Relaxed structures: R-3m PdCoO2(0001) on Pnna SnWO4(010)

4 cells of PdCoO2(0001) on 1 of SnWO4(010), with [10-10] along [001]; the film is strained by +2.1% and −1.2% in the plane and +0.1% along its normal. The learned potential PET-MAD placed the film on the substrate, for up to three pairs of terminations. DFT then relaxed up to 6 Å on each side of the interface, with the rest of the substrate held and the rest of the film rigid, and the same atoms of each slab alone.

The interface (8 Co, 48 O, 8 Pd, 8 Sn and 8 W atoms), relaxed in r2SCAN+rVV10:
80
Lattice="4.9797 0 0 0 5.5638 0 0 0 48" pbc="T T F"
Sn 3.763 3.904 6.888
O 4.376 2.086 7.736
O 0.465 4.723 7.784
O 2.748 3.66 8.825
O 2.319 0.748 8.869
W 3.699 1.724 9.401
W 1.234 4.558 9.444
O 4.814 0.427 9.979
O 0.26 3.183 10.011
O 2.979 2.248 11.072
O 1.988 5.019 11.135
Sn 1.387 1.391 12.302
Sn 3.593 4.173 12.302
O 2.982 0.553 13.519
O 1.998 3.335 13.519
O 0.001 2.081 14.662
O 4.978 4.863 14.662
W 3.735 0.894 15.219
W 1.245 3.675 15.219
O 2.489 2.081 15.777
O 2.491 4.863 15.777
O 4.487 0.553 16.919
O 0.492 3.335 16.919
Sn 1.103 1.391 18.136
Sn 3.877 4.173 18.136
O 4.487 2.229 19.352
O 0.492 5.011 19.352
O 2.489 0.701 20.495
O 2.491 3.483 20.495
W 3.735 1.888 21.053
W 1.245 4.67 21.053
O 0.001 0.701 21.61
O 4.978 3.483 21.61
O 2.982 2.229 22.753
O 1.998 5.011 22.753
Sn 1.387 1.391 23.97
Sn 3.593 4.173 23.97
O 2.98 0.532 25.152
O 2.018 3.305 25.219
O 4.732 2.358 26.258
O 0.145 5.124 26.289
W 3.762 0.986 26.825
W 1.28 3.832 26.879
O 2.255 1.929 27.447
O 2.623 4.842 27.45
O 4.524 0.815 28.507
O 0.55 3.435 28.51
Sn 1.26 1.62 29.329
Pd 1.945 0.176 31.333
Pd 4.364 1.498 31.377
Pd 2.012 2.943 31.378
Pd 4.52 4.293 31.391
O 4.532 4.314 33.43
O 2.055 0.129 33.459
O 4.534 1.537 33.46
O 2.051 2.941 33.484
Co 0.407 0.143 34.4
Co 2.889 1.533 34.415
Co 0.404 2.928 34.407
Co 2.883 4.318 34.419
O 3.742 0.145 35.366
O 1.239 1.533 35.368
O 3.736 2.924 35.368
O 1.241 4.32 35.372
Pd 3.728 0.145 37.362
Pd 1.238 1.536 37.362
Pd 3.728 2.927 37.362
Pd 1.238 4.318 37.362
O 3.722 0.147 39.326
O 1.232 1.538 39.326
O 3.722 2.929 39.326
O 1.232 4.32 39.326
Co 2.078 0.148 40.307
Co 4.568 1.539 40.307
Co 2.078 2.93 40.307
Co 4.568 4.321 40.307
O 0.426 0.149 41.169
O 2.916 1.54 41.169
O 0.426 2.931 41.169
O 2.916 4.322 41.169

The strained slab of R-3m PdCoO2(0001) alone (8 Co, 16 O and 8 Pd atoms), relaxed in r2SCAN+rVV10:
32
Lattice="4.9797 0 0 0 5.5638 0 0 0 23.04" pbc="T T F"
Pd 2.061 0.145 6.635
Pd 4.551 1.536 6.635
Pd 2.061 2.927 6.635
Pd 4.551 4.318 6.635
O 2.036 0.141 8.677
O 4.526 1.533 8.677
O 2.036 2.924 8.677
O 4.526 4.314 8.677
Co 0.389 0.142 9.63
Co 2.879 1.533 9.63
Co 0.39 2.923 9.63
Co 2.88 4.314 9.63
O 3.723 0.142 10.589
O 1.234 1.532 10.589
O 3.724 2.923 10.589
O 1.234 4.315 10.589
Pd 3.719 0.142 12.589
Pd 1.229 1.534 12.589
Pd 3.719 2.924 12.589
Pd 1.229 4.315 12.589
O 3.713 0.144 14.553
O 1.223 1.535 14.553
O 3.713 2.926 14.553
O 1.223 4.317 14.553
Co 2.068 0.146 15.534
Co 4.558 1.537 15.534
Co 2.068 2.928 15.534
Co 4.558 4.319 15.534
O 0.417 0.147 16.396
O 2.907 1.538 16.396
O 0.417 2.929 16.396
O 2.907 4.32 16.396

The strained slab of R-3m PdCoO2(0001) alone (8 Co, 16 O and 8 Pd atoms), relaxed in r2SCAN+rVV10:
32
Lattice="4.9797 0 0 0 5.5638 0 0 0 23.04" pbc="T T F"
O 2.025 0.465 6.619
O 4.515 1.855 6.618
O 2.025 3.245 6.619
O 4.515 4.638 6.619
Co 0.374 0.465 7.496
Co 2.864 1.855 7.496
Co 0.373 3.246 7.496
Co 2.863 4.637 7.496
O 3.709 0.464 8.476
O 1.219 1.856 8.476
O 3.709 3.247 8.476
O 1.219 4.637 8.476
Pd 3.702 0.463 10.452
Pd 1.212 1.854 10.452
Pd 3.702 3.245 10.452
Pd 1.212 4.636 10.452
O 3.697 0.464 12.452
O 1.207 1.855 12.452
O 3.697 3.246 12.452
O 1.207 4.637 12.452
Co 2.052 0.464 13.402
Co 4.542 1.855 13.402
Co 2.052 3.246 13.402
Co 4.542 4.637 13.402
O 0.406 0.464 14.337
O 2.896 1.855 14.337
O 0.406 3.246 14.337
O 2.896 4.637 14.337
Pd 0.386 0.475 16.398
Pd 2.876 1.866 16.398
Pd 0.386 3.257 16.398
Pd 2.876 4.648 16.398
